Relaxed structures from a DFT study of Bi on W's site in free-standing monolayer 2H-WSe2

They can include metastable forms and reference structures, such as a clean host or a free molecule. Learned potentials proposed many of the starting structures, and made any amorphous part.

A slab (BiSe72W35, charge +1), relaxed in HSE06:
108
Lattice="19.7233 0 0 -9.8616 17.0809 0 0 0 19" pbc="T T F"
Se 3.31 1.911 7.839
Se 6.59 1.901 7.838
Se 9.86 1.904 7.833
Se 13.142 1.903 7.838
Se -0.038 2.213 7.787
Se 8.222 4.747 7.833
Se 11.501 4.745 7.837
Se 1.666 4.832 7.831
Se 4.942 4.756 7.838
Se 14.782 4.752 7.836
Se -1.681 4.893 7.805
Se -3.296 7.628 7.83
Se 0.005 7.637 7.832
Se 3.293 7.614 7.826
Se 6.579 7.587 7.833
Se 9.86 7.587 7.837
Se 13.143 7.588 7.833
Se -4.904 10.412 7.83
Se -1.632 10.445 7.827
Se 1.637 10.441 7.828
Se 4.911 10.411 7.832
Se 8.219 10.429 7.838
Se 11.506 10.425 7.836
Se -6.464 13.179 7.806
Se 6.47 13.199 7.798
Se -3.245 13.266 7.832
Se -0.001 13.278 7.828
Se 3.245 13.261 7.835
Se -7.964 15.941 7.788
Se 7.985 15.997 7.84
Se -4.844 16.108 7.832
Se -1.621 16.126 7.827
Se 1.61 16.128 7.832
Se 4.804 16.084 7.798
Se 16.459 1.875 7.886
Se 9.854 13.316 7.886
W 3.412 0.004 9.5
W 9.854 0.005 9.499
Bi 0.174 0.101 9.501
W 11.5 2.846 9.499
W 4.945 2.855 9.5
W 8.226 2.853 9.499
W 14.785 2.855 9.499
W 1.71 2.953 9.5
W -1.652 3.063 9.5
W -3.313 5.748 9.499
W 3.305 5.742 9.499
W 6.585 5.697 9.499
W 9.86 5.692 9.499
W 13.143 5.697 9.499
W -0.013 5.76 9.499
W 4.932 8.531 9.499
W 8.214 8.536 9.499
W 11.506 8.534 9.499
W 14.788 8.538 9.499
W -1.645 8.566 9.499
W 1.652 8.561 9.499
W -6.54 11.338 9.499
W -3.265 11.373 9.499
W 0.002 11.388 9.499
W 3.27 11.368 9.499
W 6.545 11.353 9.499
W 9.865 11.376 9.5
W -8.035 14.119 9.5
W 8.036 14.114 9.5
W -4.88 14.19 9.5
W -1.621 14.231 9.499
W 1.618 14.229 9.499
W 4.88 14.205 9.499
W 6.38 16.983 9.499
W -3.237 17.072 9.499
W 3.243 17.072 9.499
Se 16.459 1.875 11.113
Se 9.853 13.316 11.113
Se 3.31 1.911 11.161
Se 6.59 1.901 11.16
Se 9.86 1.904 11.166
Se 13.142 1.903 11.16
Se -0.038 2.214 11.213
Se 8.222 4.747 11.165
Se 11.501 4.745 11.161
Se 1.666 4.832 11.168
Se 4.942 4.757 11.16
Se 14.782 4.752 11.163
Se -1.681 4.893 11.193
Se -3.296 7.628 11.169
Se 0.005 7.637 11.167
Se 3.293 7.614 11.172
Se 6.579 7.587 11.166
Se 9.86 7.587 11.161
Se 13.143 7.588 11.166
Se -4.904 10.412 11.169
Se -1.632 10.445 11.171
Se 1.637 10.441 11.171
Se 4.911 10.411 11.167
Se 8.219 10.429 11.16
Se 11.506 10.425 11.163
Se -6.464 13.179 11.194
Se 6.469 13.199 11.201
Se -3.245 13.266 11.167
Se -0.001 13.278 11.171
Se 3.245 13.261 11.163
Se -7.963 15.941 11.212
Se 7.984 15.997 11.16
Se -4.844 16.108 11.168
Se -1.621 16.126 11.172
Se 1.61 16.128 11.167
Se 4.804 16.084 11.201

A slab (BiSe72W35, charge +1, net moment 4 μB), relaxed in HSE06:
108
Lattice="19.7233 0 0 -9.8616 17.0809 0 0 0 19" pbc="T T F"
Se 6.586 1.901 7.836
Se 9.863 1.902 7.832
Se 13.14 1.901 7.836
Se 0.002 2.165 7.771
Se 8.222 4.746 7.837
Se 11.504 4.746 7.837
Se -1.661 4.837 7.809
Se 1.664 4.837 7.809
Se 4.94 4.751 7.836
Se 14.786 4.751 7.836
Se -3.294 7.611 7.834
Se 0.001 7.624 7.836
Se 3.296 7.611 7.834
Se 6.579 7.589 7.832
Se 9.863 7.588 7.837
Se 13.146 7.589 7.832
Se -4.917 10.421 7.834
Se -1.638 10.441 7.83
Se 1.639 10.441 7.83
Se 4.918 10.421 7.834
Se 8.217 10.427 7.836
Se 11.508 10.428 7.836
Se -6.503 13.223 7.809
Se 6.503 13.221 7.809
Se -3.258 13.268 7.837
Se 0 13.279 7.83
Se 3.258 13.268 7.837
Se -7.986 15.999 7.771
Se 7.985 15.996 7.77
Se -4.841 16.102 7.81
Se -1.622 16.129 7.834
Se 1.623 16.128 7.834
Se 4.841 16.101 7.809
Se 3.285 1.896 7.861
Se 16.442 1.894 7.862
Se 9.862 13.289 7.862
W 9.862 0.007 9.5
Bi 19.72 -0.002 9.501
W 8.226 2.846 9.5
W 11.5 2.846 9.5
W 4.948 2.856 9.5
W 14.778 2.855 9.5
W -1.687 3 9.5
W 1.69 2.999 9.5
W -3.295 5.723 9.5
W 0.001 5.733 9.5
W 3.297 5.723 9.5
W 6.578 5.699 9.5
W 9.863 5.693 9.5
W 13.147 5.699 9.5
W 4.938 8.536 9.5
W 8.215 8.535 9.5
W 11.51 8.535 9.5
W 14.787 8.536 9.5
W -1.647 8.557 9.5
W 1.649 8.557 9.5
W -6.552 11.365 9.5
W -3.274 11.375 9.5
W 0 11.387 9.5
W 3.275 11.374 9.5
W 6.553 11.364 9.5
W 9.862 11.368 9.5
W -8.107 14.119 9.5
W 8.107 14.117 9.5
W -4.896 14.214 9.5
W -1.627 14.229 9.5
W 1.627 14.229 9.5
W 4.896 14.213 9.5
W -6.419 17.044 9.5
W 6.419 17.041 9.5
W -3.256 17.073 9.5
W 3.257 17.073 9.5
Se 3.286 1.897 11.139
Se 16.442 1.894 11.138
Se 9.862 13.289 11.138
Se 6.586 1.901 11.164
Se 9.863 1.902 11.168
Se 13.14 1.901 11.164
Se 0.002 2.165 11.229
Se 8.222 4.746 11.162
Se 11.504 4.746 11.162
Se -1.661 4.837 11.191
Se 1.664 4.837 11.19
Se 4.94 4.752 11.164
Se 14.786 4.751 11.164
Se -3.294 7.611 11.166
Se 0.001 7.624 11.163
Se 3.296 7.611 11.166
Se 6.579 7.589 11.168
Se 9.863 7.588 11.162
Se 13.146 7.589 11.168
Se -4.917 10.421 11.166
Se -1.638 10.441 11.17
Se 1.639 10.441 11.17
Se 4.918 10.421 11.166
Se 8.217 10.427 11.164
Se 11.508 10.428 11.164
Se -6.503 13.223 11.191
Se 6.503 13.221 11.191
Se -3.258 13.268 11.164
Se 0 13.278 11.17
Se 3.258 13.268 11.164
Se -7.986 15.999 11.23
Se 7.985 15.995 11.23
Se -4.841 16.102 11.191
Se -1.622 16.129 11.166
Se 1.623 16.128 11.166
Se 4.841 16.101 11.191

A slab (BiSe72W35, charge +1), relaxed in HSE06:
108
Lattice="19.7233 0 0 -9.8616 17.0809 0 0 0 19" pbc="T T F"
Se 6.587 1.901 7.838
Se 9.863 1.902 7.834
Se 13.14 1.9 7.839
Se 0.008 2.212 7.79
Se 8.224 4.745 7.837
Se 11.504 4.744 7.837
Se 4.944 4.756 7.838
Se 14.784 4.754 7.838
Se -1.668 4.864 7.814
Se 1.675 4.871 7.816
Se -3.294 7.62 7.83
Se 0.001 7.638 7.834
Se 3.296 7.623 7.828
Se 6.581 7.587 7.834
Se 9.863 7.584 7.837
Se 13.145 7.587 7.834
Se -4.906 10.411 7.83
Se -1.635 10.444 7.829
Se 1.635 10.444 7.829
Se 4.906 10.409 7.829
Se 8.217 10.421 7.838
Se 11.509 10.422 7.838
Se -6.475 13.19 7.808
Se 6.471 13.185 7.808
Se -3.249 13.265 7.835
Se -0.001 13.278 7.828
Se 3.247 13.263 7.835
Se -7.994 15.979 7.825
Se 7.981 15.964 7.814
Se -4.827 16.097 7.813
Se -1.616 16.127 7.831
Se 1.618 16.126 7.831
Se 4.828 16.094 7.812
Se 3.286 1.903 7.864
Se 16.442 1.898 7.863
Se 9.859 13.293 7.879
W 9.863 0.005 9.5
Bi -0.017 0.058 9.5
W 8.226 2.848 9.5
W 11.5 2.847 9.5
W 4.944 2.856 9.5
W 14.784 2.854 9.5
W -1.682 3.021 9.5
W 1.686 3.026 9.5
W -3.304 5.742 9.5
W 3.31 5.748 9.5
W 6.584 5.697 9.5
W 9.864 5.691 9.5
W 13.145 5.696 9.5
W 0.002 5.757 9.5
W 4.935 8.535 9.5
W 8.219 8.53 9.5
W 11.507 8.531 9.5
W 14.791 8.535 9.5
W -1.648 8.564 9.5
W 1.65 8.564 9.5
W -6.538 11.34 9.5
W 6.537 11.337 9.5
W -3.27 11.371 9.5
W 0 11.389 9.5
W 3.27 11.369 9.5
W 9.863 11.369 9.5
W -8.058 14.116 9.5
W 8.053 14.109 9.5
W -4.883 14.201 9.5
W -1.621 14.229 9.5
W 1.621 14.228 9.5
W 4.882 14.198 9.5
W -6.415 17.036 9.5
W 6.412 17.034 9.5
W -3.242 17.072 9.5
W 3.246 17.07 9.5
Se 3.286 1.903 11.136
Se 16.442 1.898 11.137
Se 9.859 13.293 11.121
Se 6.587 1.901 11.162
Se 9.863 1.902 11.167
Se 13.14 1.9 11.162
Se 0.008 2.211 11.21
Se 8.224 4.745 11.164
Se 11.504 4.744 11.164
Se 4.944 4.756 11.163
Se 14.784 4.754 11.163
Se -1.668 4.864 11.186
Se 1.675 4.871 11.185
Se -3.294 7.62 11.171
Se 0.001 7.638 11.167
Se 3.297 7.623 11.172
Se 6.581 7.587 11.167
Se 9.863 7.584 11.164
Se 13.145 7.587 11.167
Se -4.906 10.411 11.17
Se -1.635 10.444 11.172
Se 1.635 10.444 11.172
Se 4.906 10.41 11.171
Se 8.217 10.422 11.162
Se 11.509 10.422 11.163
Se -6.475 13.191 11.192
Se 6.471 13.185 11.192
Se -3.249 13.265 11.165
Se -0.001 13.278 11.172
Se 3.247 13.263 11.166
Se -7.994 15.979 11.174
Se 7.981 15.964 11.186
Se -4.827 16.097 11.187
Se -1.616 16.127 11.17
Se 1.618 16.126 11.169
Se 4.828 16.094 11.188

A slab (BiSe72W35, net moment 1 μB), relaxed in HSE06:
108
Lattice="19.7233 0 0 -9.8616 17.0809 0 0 0 19" pbc="T T F"
Se 6.582 1.9 7.838
Se 9.861 1.902 7.836
Se 13.135 1.901 7.84
Se 16.42 1.907 7.844
Se 0.031 2.206 7.785
Se 8.222 4.745 7.837
Se 11.502 4.747 7.835
Se -1.666 4.833 7.829
Se 4.94 4.752 7.838
Se 14.783 4.755 7.84
Se 1.677 4.883 7.811
Se -3.292 7.615 7.827
Se -0.004 7.635 7.833
Se 3.295 7.627 7.829
Se 6.579 7.589 7.835
Se 9.863 7.588 7.837
Se 13.145 7.59 7.836
Se -4.909 10.414 7.83
Se -1.637 10.442 7.829
Se 1.634 10.444 7.828
Se 4.904 10.413 7.829
Se 8.217 10.426 7.838
Se 11.507 10.43 7.838
Se -6.481 13.204 7.81
Se 6.471 13.187 7.811
Se -3.248 13.262 7.833
Se 0 13.277 7.829
Se 3.247 13.267 7.833
Se -7.999 16.005 7.84
Se 7.966 15.951 7.786
Se -4.814 16.091 7.809
Se -1.612 16.125 7.83
Se 1.621 16.125 7.828
Se 4.843 16.107 7.829
Se 3.268 1.891 7.88
Se 9.858 13.305 7.881
W 9.867 0 9.499
Bi 19.576 0.085 9.5
W 8.221 2.848 9.499
W 4.94 2.852 9.499
W 11.497 2.853 9.499
W 14.781 2.853 9.499
W -1.705 2.962 9.5
W 1.66 3.046 9.5
W -3.303 5.742 9.499
W 6.58 5.697 9.499
W 9.863 5.693 9.499
W 13.14 5.697 9.499
W 0.009 5.757 9.499
W 3.311 5.752 9.499
W -4.928 8.536 9.499
W 4.933 8.539 9.499
W 8.218 8.533 9.499
W 11.506 8.537 9.499
W -1.651 8.561 9.499
W 1.646 8.564 9.499
W -6.539 11.347 9.499
W 6.536 11.338 9.499
W -3.27 11.371 9.499
W -0.001 11.387 9.499
W 3.268 11.373 9.499
W 9.861 11.377 9.5
W -8.067 14.128 9.5
W 8.054 14.12 9.5
W -4.875 14.202 9.499
W -1.621 14.227 9.499
W 1.622 14.23 9.499
W 4.88 14.195 9.5
W -6.407 17.003 9.5
W -3.235 17.07 9.499
W 3.238 17.07 9.499
W 6.444 17.077 9.5
Se 3.269 1.891 11.119
Se 9.858 13.305 11.119
Se 6.582 1.9 11.16
Se 9.861 1.902 11.162
Se 13.134 1.901 11.159
Se 16.42 1.907 11.155
Se 0.031 2.207 11.214
Se 8.222 4.746 11.161
Se 11.502 4.747 11.163
Se -1.666 4.834 11.17
Se 4.941 4.752 11.16
Se 14.783 4.756 11.159
Se 1.677 4.883 11.188
Se -3.292 7.615 11.171
Se -0.004 7.635 11.166
Se 3.295 7.627 11.169
Se 6.579 7.589 11.164
Se 9.863 7.588 11.161
Se 13.145 7.59 11.162
Se -4.908 10.414 11.168
Se -1.637 10.442 11.169
Se 1.634 10.444 11.17
Se 4.904 10.413 11.17
Se 8.217 10.426 11.161
Se 11.507 10.43 11.16
Se -6.481 13.204 11.19
Se 6.471 13.186 11.188
Se -3.247 13.262 11.165
Se 0 13.277 11.169
Se 3.247 13.267 11.166
Se -7.999 16.005 11.16
Se 7.966 15.95 11.215
Se -4.814 16.091 11.19
Se -1.612 16.125 11.168
Se 1.621 16.125 11.171
Se 4.843 16.107 11.17

A slab (BiSe72W35, net moment 3 μB), relaxed in HSE06:
108
Lattice="19.7233 0 0 -9.8616 17.0809 0 0 0 19" pbc="T T F"
Se 6.585 1.9 7.837
Se 9.862 1.902 7.834
Se 13.14 1.9 7.837
Se 0.001 2.18 7.765
Se 8.222 4.746 7.835
Se 11.503 4.746 7.836
Se -1.665 4.849 7.815
Se 1.666 4.849 7.816
Se 4.939 4.752 7.836
Se 14.787 4.751 7.837
Se -3.294 7.618 7.829
Se 0 7.632 7.832
Se 3.294 7.618 7.829
Se 6.579 7.589 7.834
Se 9.862 7.588 7.836
Se 13.146 7.589 7.834
Se -4.912 10.419 7.829
Se -1.637 10.442 7.828
Se 1.636 10.442 7.829
Se 4.911 10.419 7.829
Se 8.215 10.429 7.837
Se 11.508 10.429 7.838
Se -6.495 13.215 7.816
Se 6.494 13.213 7.817
Se -3.253 13.265 7.832
Se -0.001 13.277 7.829
Se 3.252 13.265 7.832
Se -7.975 15.992 7.766
Se 7.972 15.989 7.765
Se -4.83 16.099 7.816
Se -1.618 16.125 7.829
Se 1.617 16.124 7.83
Se 4.829 16.098 7.816
Se 3.281 1.894 7.867
Se 16.445 1.892 7.869
Se 9.861 13.294 7.869
W 9.861 0.002 9.498
Bi 19.719 -0.001 9.501
W 8.224 2.849 9.498
W 11.501 2.849 9.498
W 4.942 2.853 9.498
W 14.783 2.852 9.499
W -1.671 3.005 9.499
W 1.674 3.004 9.498
W -3.302 5.739 9.498
W 3.304 5.74 9.498
W 6.58 5.697 9.498
W 9.862 5.694 9.498
W 13.145 5.697 9.498
W 0.001 5.75 9.498
W -4.932 8.54 9.498
W 4.933 8.539 9.498
W 8.218 8.535 9.498
W 11.506 8.535 9.498
W -1.648 8.561 9.498
W 1.648 8.561 9.498
W 6.542 11.35 9.499
W -6.542 11.351 9.499
W -3.272 11.373 9.498
W 0 11.387 9.498
W 3.272 11.373 9.498
W 9.861 11.376 9.499
W -8.096 14.131 9.499
W 8.095 14.129 9.5
W -4.882 14.206 9.499
W -1.624 14.228 9.498
W 1.623 14.227 9.498
W 4.881 14.205 9.499
W -6.424 17.028 9.499
W 6.423 17.025 9.5
W -3.24 17.072 9.498
W 3.239 17.071 9.499
Se 3.282 1.895 11.13
Se 16.445 1.893 11.129
Se 9.861 13.293 11.13
Se 6.585 1.901 11.159
Se 9.862 1.902 11.162
Se 13.14 1.9 11.16
Se 0.002 2.181 11.233
Se 8.221 4.746 11.16
Se 11.503 4.746 11.16
Se -1.665 4.85 11.181
Se 1.667 4.85 11.18
Se 4.939 4.752 11.159
Se 14.786 4.752 11.159
Se -3.294 7.618 11.167
Se 0 7.632 11.164
Se 3.294 7.618 11.167
Se 6.578 7.589 11.162
Se 9.862 7.588 11.16
Se 13.146 7.589 11.162
Se -4.911 10.419 11.167
Se -1.637 10.442 11.167
Se 1.636 10.442 11.167
Se 4.911 10.418 11.167
Se 8.215 10.428 11.16
Se 11.508 10.429 11.16
Se -6.495 13.215 11.182
Se 6.494 13.212 11.182
Se -3.253 13.265 11.164
Se -0.001 13.277 11.168
Se 3.251 13.264 11.165
Se -7.973 15.992 11.233
Se 7.971 15.988 11.235
Se -4.83 16.099 11.181
Se -1.618 16.125 11.167
Se 1.616 16.124 11.167
Se 4.828 16.098 11.182

A slab (BiSe72W35, charge -1), relaxed in r2SCAN+rVV10:
108
Lattice="19.7951 0 0 -9.8975 17.143 0 0 0 19" pbc="T T F"
Se 6.609 1.901 7.838
Se 9.899 1.901 7.836
Se 13.19 1.901 7.838
Se 0.001 2.174 7.809
Se 4.956 4.762 7.838
Se 8.252 4.756 7.836
Se 11.546 4.756 7.836
Se 14.842 4.761 7.837
Se -1.674 4.868 7.817
Se 1.677 4.865 7.819
Se -3.304 7.643 7.827
Se 3.307 7.642 7.827
Se 6.602 7.61 7.836
Se 9.899 7.61 7.836
Se 13.196 7.61 7.836
Se 0.002 7.656 7.832
Se -4.925 10.45 7.826
Se 4.928 10.45 7.826
Se -1.64 10.474 7.828
Se 1.643 10.474 7.828
Se 8.246 10.46 7.838
Se 11.552 10.46 7.838
Se -6.516 13.251 7.819
Se -3.261 13.305 7.832
Se 0.001 13.318 7.828
Se 3.263 13.304 7.832
Se 6.519 13.251 7.819
Se -7.997 16.041 7.796
Se 8.003 16.044 7.801
Se 4.838 16.15 7.816
Se -4.838 16.151 7.818
Se -1.62 16.174 7.827
Se 1.621 16.174 7.827
Se 3.296 1.893 7.863
Se 16.506 1.892 7.866
Se 9.9 13.329 7.86
W 4.955 2.853 9.501
W 8.255 2.854 9.501
W 11.544 2.853 9.501
W 14.844 2.853 9.5
W -1.68 3.009 9.5
W 1.687 3.004 9.501
W 6.605 5.709 9.501
W 9.899 5.708 9.501
W 13.194 5.709 9.501
W -3.315 5.763 9.501
W 0.001 5.772 9.501
W 3.317 5.763 9.501
W -4.945 8.567 9.501
W -1.652 8.587 9.501
W 1.655 8.587 9.501
W 4.948 8.567 9.501
W 8.25 8.559 9.501
W 11.548 8.558 9.501
W -6.557 11.381 9.501
W -3.281 11.406 9.501
W 0.001 11.422 9.501
W 3.284 11.406 9.501
W 6.56 11.381 9.501
W 9.899 11.415 9.501
W -8.135 14.17 9.5
W -4.892 14.248 9.501
W 4.894 14.249 9.5
W 8.139 14.17 9.5
W -1.627 14.272 9.501
W 1.629 14.271 9.501
W -6.443 17.088 9.501
W -3.242 17.123 9.501
W 0.001 17.134 9.501
W 3.244 17.124 9.5
W 6.445 17.083 9.5
Bi 9.907 17.117 9.499
Se 3.296 1.893 11.138
Se 16.506 1.892 11.134
Se 9.9 13.33 11.141
Se 6.609 1.9 11.163
Se 9.899 1.901 11.166
Se 13.19 1.901 11.163
Se 0.001 2.173 11.192
Se 4.956 4.762 11.164
Se 8.252 4.756 11.166
Se 11.546 4.756 11.166
Se 14.842 4.761 11.164
Se -1.674 4.868 11.184
Se 1.676 4.865 11.183
Se -3.304 7.643 11.175
Se 3.307 7.642 11.175
Se 6.602 7.61 11.166
Se 9.899 7.61 11.166
Se 13.196 7.61 11.166
Se 0.002 7.656 11.17
Se 4.928 10.45 11.176
Se -4.925 10.45 11.175
Se -1.64 10.474 11.174
Se 1.643 10.474 11.174
Se 8.246 10.46 11.163
Se 11.552 10.46 11.163
Se -6.516 13.251 11.182
Se -3.261 13.305 11.17
Se 0.001 13.318 11.174
Se 3.264 13.305 11.17
Se 6.519 13.252 11.181
Se -7.998 16.042 11.204
Se 8.004 16.044 11.199
Se 4.839 16.15 11.185
Se -4.838 16.151 11.184
Se -1.62 16.174 11.175
Se 1.622 16.174 11.175

A slab (BiSe72W35, charge -1, net moment 2 μB), relaxed in r2SCAN+rVV10:
108
Lattice="19.7951 0 0 -9.8975 17.143 0 0 0 19" pbc="T T F"
Se -7.985 16.062 7.744
Se 7.987 16.062 7.744
Se 6.604 1.902 7.837
Se 9.898 1.903 7.834
Se 13.191 1.902 7.836
Se 0.001 2.156 7.783
Se 4.951 4.76 7.838
Se 8.249 4.758 7.837
Se 11.546 4.758 7.837
Se 14.845 4.761 7.837
Se -1.666 4.861 7.812
Se 1.667 4.862 7.812
Se -3.306 7.642 7.83
Se 3.307 7.642 7.83
Se 6.601 7.612 7.835
Se 9.898 7.611 7.835
Se 13.195 7.613 7.835
Se 0 7.657 7.832
Se -4.932 10.458 7.827
Se -1.643 10.476 7.829
Se 1.644 10.476 7.829
Se 4.933 10.458 7.827
Se 8.245 10.462 7.838
Se 11.551 10.463 7.838
Se -6.54 13.274 7.829
Se -3.266 13.307 7.83
Se 0 13.32 7.828
Se 3.267 13.307 7.83
Se 6.541 13.274 7.828
Se 9.898 13.322 7.845
Se -4.837 16.15 7.813
Se -1.622 16.176 7.829
Se 1.622 16.176 7.828
Se 4.838 16.151 7.812
Se 3.278 1.888 7.874
Se 16.518 1.889 7.873
W 4.952 2.854 9.501
W 8.251 2.853 9.501
W 11.544 2.853 9.5
W 14.843 2.854 9.5
W -1.667 3.016 9.5
W 1.667 3.017 9.5
W 6.599 5.711 9.501
W 9.898 5.71 9.501
W 13.196 5.711 9.5
W -3.31 5.755 9.5
W 0.001 5.769 9.501
W 3.311 5.755 9.501
W -4.949 8.571 9.5
W -1.654 8.589 9.501
W 1.654 8.589 9.501
W 4.95 8.571 9.501
W 8.249 8.56 9.5
W 11.547 8.56 9.5
W -6.566 11.391 9.5
W -3.285 11.41 9.501
W 0 11.424 9.501
W 3.286 11.41 9.5
W 6.567 11.391 9.5
W 9.898 11.417 9.5
W -8.182 14.186 9.5
W 8.183 14.186 9.499
W -4.895 14.258 9.501
W -1.63 14.272 9.501
W 1.631 14.272 9.5
W 4.895 14.258 9.5
Bi 9.899 17.013 9.499
W -6.444 17.065 9.5
W -3.248 17.127 9.501
W 0 17.138 9.5
W 3.248 17.127 9.5
W 6.445 17.066 9.499
Se 3.277 1.888 11.126
Se 16.518 1.888 11.126
Se 6.604 1.902 11.164
Se 9.898 1.903 11.166
Se 13.192 1.902 11.164
Se 0 2.155 11.217
Se 4.951 4.76 11.164
Se 8.249 4.758 11.164
Se 11.547 4.758 11.164
Se 14.845 4.76 11.163
Se -1.666 4.861 11.189
Se 1.667 4.861 11.189
Se -3.306 7.641 11.171
Se 3.307 7.642 11.171
Se 6.601 7.613 11.166
Se 9.898 7.612 11.166
Se 13.195 7.612 11.166
Se 0 7.657 11.17
Se -4.932 10.458 11.174
Se -1.643 10.476 11.172
Se 1.644 10.477 11.172
Se 4.933 10.459 11.173
Se 8.245 10.463 11.162
Se 11.551 10.463 11.163
Se -6.54 13.274 11.172
Se -3.266 13.307 11.171
Se 0.001 13.32 11.173
Se 3.268 13.307 11.17
Se 6.541 13.275 11.171
Se 9.898 13.322 11.155
Se -4.837 16.15 11.188
Se -1.621 16.176 11.172
Se 1.622 16.176 11.172
Se 4.838 16.151 11.187
Se -7.986 16.061 11.256
Se 7.987 16.062 11.254

A slab (BiSe72W35, charge -1), relaxed in HSE06:
108
Lattice="19.7233 0 0 -9.8616 17.0809 0 0 0 19" pbc="T T F"
Se 6.586 1.9 7.84
Se 9.862 1.901 7.837
Se 13.139 1.899 7.84
Se -0.002 2.173 7.817
Se 8.221 4.746 7.837
Se 11.503 4.746 7.837
Se 4.937 4.753 7.84
Se 14.786 4.752 7.84
Se -1.67 4.858 7.819
Se 1.669 4.852 7.82
Se -3.293 7.623 7.828
Se 0.001 7.633 7.833
Se 3.293 7.621 7.828
Se 6.577 7.59 7.838
Se 9.862 7.588 7.837
Se 13.147 7.589 7.837
Se -4.908 10.419 7.828
Se -1.635 10.443 7.829
Se 1.636 10.442 7.829
Se 4.908 10.418 7.828
Se 8.214 10.428 7.841
Se 11.509 10.428 7.841
Se -6.494 13.209 7.822
Se 6.495 13.21 7.822
Se -3.251 13.264 7.834
Se 0 13.275 7.829
Se 3.251 13.263 7.834
Se -7.963 15.987 7.8
Se 7.971 15.995 7.812
Se -4.821 16.099 7.82
Se -1.614 16.121 7.828
Se 1.613 16.121 7.829
Se 4.817 16.097 7.82
Se 3.286 1.895 7.864
Se 16.442 1.893 7.869
Se 9.863 13.285 7.863
W 11.5 2.85 9.499
W 14.787 2.85 9.499
W 4.938 2.851 9.499
W 8.224 2.85 9.499
W -1.675 3.006 9.499
W 1.683 2.997 9.499
W 3.303 5.749 9.499
W 6.58 5.696 9.499
W 9.862 5.694 9.499
W 13.144 5.696 9.499
W -3.304 5.75 9.499
W 0 5.757 9.499
W -4.928 8.543 9.499
W 4.928 8.542 9.499
W 8.219 8.533 9.499
W 11.505 8.533 9.499
W -1.647 8.563 9.499
W 1.648 8.562 9.499
W -6.534 11.345 9.499
W 6.534 11.345 9.499
W -3.27 11.372 9.499
W 0 11.387 9.499
W 3.27 11.371 9.499
W 9.862 11.379 9.5
W -8.108 14.122 9.5
W 8.11 14.123 9.5
W -4.876 14.203 9.5
W -1.622 14.226 9.499
W 1.622 14.226 9.499
W 4.875 14.203 9.5
W -6.419 17.038 9.499
W 6.418 17.027 9.5
Bi -9.84 17.055 9.5
W -3.23 17.067 9.499
W -0.001 17.078 9.499
W 3.228 17.067 9.5
Se 3.287 1.896 11.134
Se 16.442 1.893 11.13
Se 9.863 13.285 11.137
Se 6.586 1.9 11.158
Se 9.862 1.901 11.161
Se 13.139 1.9 11.158
Se -0.002 2.174 11.181
Se 8.221 4.746 11.161
Se 11.503 4.746 11.161
Se 4.937 4.753 11.158
Se 14.786 4.752 11.158
Se -1.67 4.859 11.179
Se 1.669 4.853 11.178
Se -3.293 7.623 11.169
Se 0.001 7.633 11.164
Se 3.293 7.621 11.169
Se 6.577 7.589 11.16
Se 9.862 7.588 11.161
Se 13.147 7.589 11.16
Se -4.908 10.418 11.17
Se -1.635 10.443 11.168
Se 1.635 10.442 11.168
Se 4.908 10.418 11.17
Se 8.214 10.427 11.158
Se 11.51 10.427 11.158
Se -6.493 13.208 11.178
Se 6.495 13.209 11.177
Se -3.25 13.263 11.165
Se 0 13.275 11.168
Se 3.25 13.263 11.165
Se -7.963 15.988 11.2
Se 7.971 15.994 11.188
Se -4.821 16.1 11.178
Se -1.614 16.122 11.17
Se 1.613 16.121 11.17
Se 4.817 16.097 11.18
